Relaxed surfaces of BaThRu2Si2 (Pmma)

Miller indices refer to the conventional cell with roughly a = 6.0 Å, b = 6.0 Å, c = 8.4 Å. A slab's termination, or an adsorbate's site, needn't be the most stable one. Unless it was free, the lattice is the bulk crystal's, which may come from another functional.

A (001) slab (4 Ba, 8 Ru, 8 Si and 4 Th atoms), relaxed in r2SCAN:
24
Lattice="5.9894 0 0 0 6.0048 0 0 0 28.9087" pbc="T T F"
Ba 0 4.504 7.831
Th 2.995 1.501 8.584
Si 0 1.501 9.404
Si 2.995 4.504 9.38
Ru 1.492 0 10.584
Ru 4.497 0 10.584
Ru 1.492 3.002 10.584
Ru 4.497 3.002 10.584
Si 2.995 1.501 11.783
Si 0 4.504 11.764
Th 2.995 4.504 12.643
Ba 0 1.501 13.26
Ba 0 4.504 15.649
Th 2.995 1.501 16.265
Si 0 1.501 17.144
Si 2.995 4.504 17.126
Ru 1.492 0 18.325
Ru 4.497 0 18.325
Ru 1.492 3.003 18.325
Ru 4.497 3.003 18.325
Si 2.995 1.501 19.529
Si 0 4.504 19.504
Th 2.995 4.504 20.324
Ba 0 1.501 21.078

A (001) slab with Ba4Ru4Si4 beyond the crystal's formula (10 Ba, 16 Ru, 16 Si and 6 Th atoms), relaxed in r2SCAN:
48
Lattice="5.9894 0 0 0 12.0097 0 0 0 28.9087" pbc="T T F"
Ba 0 4.584 7.838
Ba 0 10.427 7.838
Ba 2.995 1.503 7.886
Th 2.995 7.504 8.596
Si 2.995 4.489 9.395
Si 0 7.504 9.424
Si 2.995 10.521 9.393
Si 0 1.501 9.497
Ru 1.495 3.011 10.581
Ru 4.494 3.011 10.581
Ru 1.495 6.004 10.587
Ru 4.494 6.004 10.587
Ru 1.495 9.006 10.585
Ru 4.495 9.006 10.585
Ru 1.495 11.999 10.579
Ru 4.495 11.999 10.579
Si 2.995 1.499 11.675
Si 0 4.477 11.741
Si 0 10.533 11.743
Si 2.995 7.506 11.786
Th 2.995 4.485 12.616
Th 2.995 10.524 12.613
Ba 0 1.502 13.232
Ba 0 7.503 13.243
Ba 0 4.506 15.666
Ba 0 10.507 15.677
Th 2.995 1.485 16.296
Th 2.995 7.525 16.293
Si 2.995 4.504 17.122
Si 0 1.476 17.165
Si 0 7.533 17.167
Si 2.995 10.511 17.234
Ru 1.495 0.011 18.33
Ru 4.495 0.011 18.33
Ru 1.495 3.004 18.324
Ru 4.495 3.004 18.324
Ru 1.495 6.006 18.322
Ru 4.494 6.006 18.322
Ru 1.495 8.999 18.328
Ru 4.494 8.999 18.328
Si 0 10.509 19.412
Si 2.995 1.489 19.516
Si 0 4.505 19.485
Si 2.995 7.521 19.513
Th 2.995 4.505 20.313
Ba 2.995 10.506 21.023
Ba 0 1.583 21.071
Ba 0 7.425 21.071

A (001) slab with Ba2 beyond the crystal's formula (10 Ba, 16 Ru, 16 Si and 8 Th atoms), relaxed in r2SCAN:
50
Lattice="5.9894 0 0 0 12.0097 0 0 0 33.7767" pbc="T T F"
Ba 0 7.502 7.622
Ba 0 4.415 10.271
Ba 0 10.589 10.27
Th 2.995 7.503 10.906
Th 2.995 1.497 11.039
Si 0 7.503 11.747
Si 2.995 4.495 11.821
Si 2.995 10.51 11.824
Si 0 1.495 11.871
Ru 1.494 3.001 13.031
Ru 4.495 3.001 13.031
Ru 1.483 6.009 12.965
Ru 4.507 6.009 12.965
Ru 1.482 8.996 12.968
Ru 4.507 8.996 12.968
Ru 1.494 12.002 13.035
Ru 4.496 12.002 13.035
Si 2.995 1.497 14.244
Si 0 4.528 14.183
Si 2.995 7.503 14.152
Si 0 10.476 14.19
Th 2.995 4.53 15.06
Th 2.995 10.474 15.066
Ba 0 1.501 15.682
Ba 0 7.5 15.68
Ba 0 4.51 18.097
Ba 0 10.509 18.095
Th 2.995 1.535 18.711
Th 2.995 7.48 18.716
Si 2.995 10.513 19.533
Si 0 1.533 19.587
Si 2.995 4.507 19.625
Si 0 7.481 19.593
Ru 1.494 0.008 20.742
Ru 4.496 0.008 20.742
Ru 1.494 9.008 20.746
Ru 4.495 9.008 20.746
Ru 1.482 3.013 20.809
Ru 4.507 3.013 20.809
Ru 1.483 6.001 20.811
Ru 4.507 6.001 20.811
Si 0 10.514 21.906
Si 2.995 1.5 21.952
Si 0 4.507 22.03
Si 2.995 7.515 21.956
Th 2.995 10.513 22.737
Th 2.995 4.507 22.871
Ba 0 1.421 23.507
Ba 0 7.595 23.506
Ba 0 4.508 26.155

A (001) slab with Ru4Si4Th4 beyond the crystal's formula (6 Ba, 16 Ru, 16 Si and 10 Th atoms), relaxed in r2SCAN:
48
Lattice="8.4812 0 0 0.0219 8.4812 0 0 0 28.9087" pbc="T T F"
Ba 7.441 7.422 7.821
Th 3.189 3.181 8.5
Th 7.429 3.181 8.529
Th 3.2 7.421 8.529
Si 1.063 1.06 9.338
Si 5.315 5.302 9.339
Si 5.317 1.047 9.351
Si 1.061 5.314 9.351
Ru 7.437 1.071 10.548
Ru 7.424 5.29 10.547
Ru 1.09 7.434 10.548
Ru 5.31 7.41 10.547
Ru 3.179 1.068 10.556
Ru 1.076 3.176 10.556
Ru 5.301 3.184 10.555
Ru 3.197 5.293 10.555
Si 7.44 7.421 11.715
Si 3.188 3.18 11.833
Si 7.429 3.181 11.785
Si 3.2 7.421 11.785
Th 5.311 1.053 12.636
Th 1.066 5.308 12.636
Ba 5.313 5.299 13.247
Ba 1.065 1.063 13.257
Ba 3.19 3.182 15.662
Ba 7.438 7.418 15.651
Th 7.437 3.173 16.272
Th 3.192 7.429 16.272
Si 5.303 1.06 17.124
Si 1.074 5.301 17.124
Si 5.315 5.301 17.076
Si 1.063 1.06 17.194
Ru 7.413 1.047 18.361
Ru 3.194 1.071 18.362
Ru 1.08 3.191 18.362
Ru 5.306 3.189 18.354
Ru 3.202 5.297 18.354
Ru 7.427 5.305 18.353
Ru 1.066 7.41 18.361
Ru 5.324 7.413 18.353
Si 3.188 3.18 19.57
Si 7.442 3.167 19.558
Si 3.186 7.434 19.558
Si 7.44 7.421 19.57
Th 5.303 1.06 20.379
Th 1.074 5.3 20.379
Th 5.314 5.3 20.409
Ba 1.062 1.06 21.088

A (001) slab with Ba4 beyond the crystal's formula (6 Ba, 4 Ru, 4 Si and 2 Th atoms), relaxed in r2SCAN:
16
Lattice="5.9894 0 0 0 6.0048 0 0 0 27.2318" pbc="T T F"
Ba 0 1.501 8.036
Ba 2.995 4.504 8.336
Ba 0 4.504 10.934
Th 2.995 1.501 11.544
Si 2.995 4.504 12.42
Si 0 1.501 12.46
Ru 1.489 0 13.616
Ru 4.5 0 13.616
Ru 1.489 3.002 13.616
Ru 4.5 3.002 13.616
Si 2.995 1.501 14.812
Si 0 4.504 14.772
Th 2.995 4.504 15.688
Ba 0 1.501 16.297
Ba 2.995 1.501 18.895
Ba 0 4.504 19.196

A (001) slab with Ba4Ru4Si4 beyond the crystal's formula (6 Ba, 8 Ru, 8 Si and 2 Th atoms), relaxed in r2SCAN:
24
Lattice="5.9894 0 0 0 6.0048 0 0 0 28.9087" pbc="T T F"
Ba 2.995 1.501 7.885
Ba 0 4.504 7.892
Si 2.995 4.504 9.424
Si 0 1.501 9.531
Ru 1.504 3.007 10.596
Ru 4.486 3.007 10.596
Ru 1.504 6 10.596
Ru 4.486 6 10.596
Si 2.995 1.501 11.703
Si 0 4.504 11.724
Th 2.995 4.504 12.597
Ba 0 1.501 13.217
Ba 0 4.504 15.691
Th 2.995 1.501 16.311
Si 0 1.501 17.185
Si 2.995 4.504 17.206
Ru 1.504 0.005 18.313
Ru 4.486 0.005 18.313
Ru 1.504 2.998 18.313
Ru 4.486 2.998 18.313
Si 0 4.504 19.378
Si 2.995 1.501 19.485
Ba 0 1.501 21.016
Ba 2.995 4.504 21.024
